Relaxed structures: Fm-3m TaN(100) on Pnma CaSc2O4(001)

3 cells of TaN(100) on 1 of CaSc2O4(001), with [011] along [010]; the film is strained by +1.2% and +1.2% in the plane and −0.2% along its normal. The learned potential PET-MAD placed the film on the substrate, for up to three pairs of terminations. DFT then relaxed up to 6 Å on each side of the interface, with the rest of the substrate held and the rest of the film rigid, and the same atoms of each slab alone.

The interface (8 Ca, 18 N, 32 O, 16 Sc and 18 Ta atoms), relaxed in r2SCAN+rVV10:
92
Lattice="3.1395 0 0 0 9.4215 0 0 0 48" pbc="T T F"
O 2.358 0.22 6.942
O 0.786 6.764 7.523
Ca 2.357 2.308 7.698
Sc 0.788 8.822 7.854
Sc 2.356 5.635 8
O 0.786 4.053 8.053
O 0.786 1.339 9.048
O 2.355 8.338 9.472
O 2.356 5.462 9.992
Sc 2.356 0.749 10.395
Sc 0.787 4.044 10.403
Ca 0.785 7.195 10.787
O 2.355 2.816 11.081
O 0.786 0.238 11.606
O 0.785 4.907 12.294
O 2.355 7.46 12.777
Ca 0.785 2.409 12.993
Sc 0.785 8.754 13.447
Sc 2.355 5.465 13.504
O 2.355 0.754 13.848
O 2.355 3.539 14.432
O 0.785 5.883 14.954
O 0.785 8.667 15.537
Sc 2.355 0.668 15.938
Sc 0.785 3.957 15.881
Ca 2.355 7.013 16.392
O 0.785 1.962 16.608
O 2.355 4.515 17.091
O 2.355 9.226 17.846
O 0.785 6.673 18.329
Ca 2.355 2.302 18.545
Sc 2.355 5.378 18.999
Sc 0.785 8.667 19.056
O 0.785 3.956 19.4
O 0.785 1.172 19.983
O 2.355 8.25 20.506
O 2.355 5.465 21.089
Sc 2.355 0.754 21.433
Sc 0.785 4.043 21.49
Ca 0.785 7.119 21.944
O 2.355 2.749 22.16
O 0.785 0.196 22.643
O 0.824 4.937 23.326
O 2.335 7.504 23.884
Ca 0.797 2.405 24.091
Sc 2.404 5.468 24.516
Sc 0.724 8.775 24.575
O 2.277 0.738 25.02
O 2.428 3.567 25.45
O 0.852 5.929 25.888
O 0.651 8.703 26.793
Sc 0.995 3.999 26.933
Sc 2.156 0.744 27.143
Ca 2.314 6.967 27.277
O 0.571 2.038 27.608
O 2.626 4.843 27.915
N 1.972 0.361 29.381
N 1.729 6.788 29.653
Ta 0.378 1.874 29.874
N 1.73 3.47 29.933
Ta 3.033 5.123 29.963
Ta 0.39 8.388 29.968
Ta 1.722 0.413 31.842
Ta 1.594 6.559 31.896
N 0.087 8.184 32.05
N 0.1 1.998 32.068
Ta 1.627 3.591 32.053
N 0.065 5.076 32.208
N 1.732 0.364 34.028
N 1.754 6.674 34.088
N 1.749 3.501 34.187
Ta 0.203 1.903 34.381
Ta 0.21 5.112 34.397
Ta 0.201 8.232 34.372
Ta 1.325 0.397 36.347
Ta 1.325 3.537 36.347
Ta 1.325 6.678 36.347
N 2.884 1.968 36.52
N 2.884 5.108 36.52
N 2.884 8.249 36.52
N 1.428 0.412 38.533
N 1.428 3.553 38.533
N 1.428 6.693 38.533
Ta 2.998 1.976 38.768
Ta 2.998 5.117 38.768
Ta 2.998 8.257 38.768
Ta 1.331 0.368 40.687
Ta 1.331 3.509 40.687
Ta 1.331 6.649 40.687
N 2.905 1.943 41.036
N 2.905 5.084 41.036
N 2.905 8.224 41.036

The strained slab of Fm-3m TaN(100) alone (18 N and 18 Ta atoms), relaxed in r2SCAN+rVV10:
36
Lattice="3.1395 0 0 0 9.4215 0 0 0 25.6" pbc="T T F"
N 1.905 0.515 7.061
N 1.882 3.654 7.069
N 1.881 6.8 7.064
Ta 0.347 2.081 7.453
Ta 0.288 5.228 7.454
Ta 0.344 8.368 7.452
Ta 1.772 0.515 9.376
Ta 1.786 3.657 9.38
Ta 1.787 6.791 9.379
N 0.203 2.088 9.588
N 0.213 5.223 9.591
N 0.204 8.364 9.586
N 1.889 0.529 11.565
N 1.889 3.668 11.567
N 1.889 6.812 11.566
Ta 0.35 2.098 11.879
Ta 0.348 5.242 11.879
Ta 0.35 8.383 11.878
Ta 1.482 0.482 13.832
Ta 1.482 3.622 13.832
Ta 1.482 6.763 13.832
N 3.04 2.053 14.006
N 3.04 5.194 14.006
N 3.04 8.334 14.006
N 1.585 0.497 16.019
N 1.585 3.638 16.019
N 1.585 6.778 16.019
Ta 0.015 2.062 16.253
Ta 0.015 5.202 16.253
Ta 0.015 8.342 16.253
Ta 1.488 0.454 18.172
Ta 1.488 3.594 18.172
Ta 1.488 6.735 18.172
N 3.061 2.029 18.522
N 3.061 5.169 18.522
N 3.061 8.31 18.522
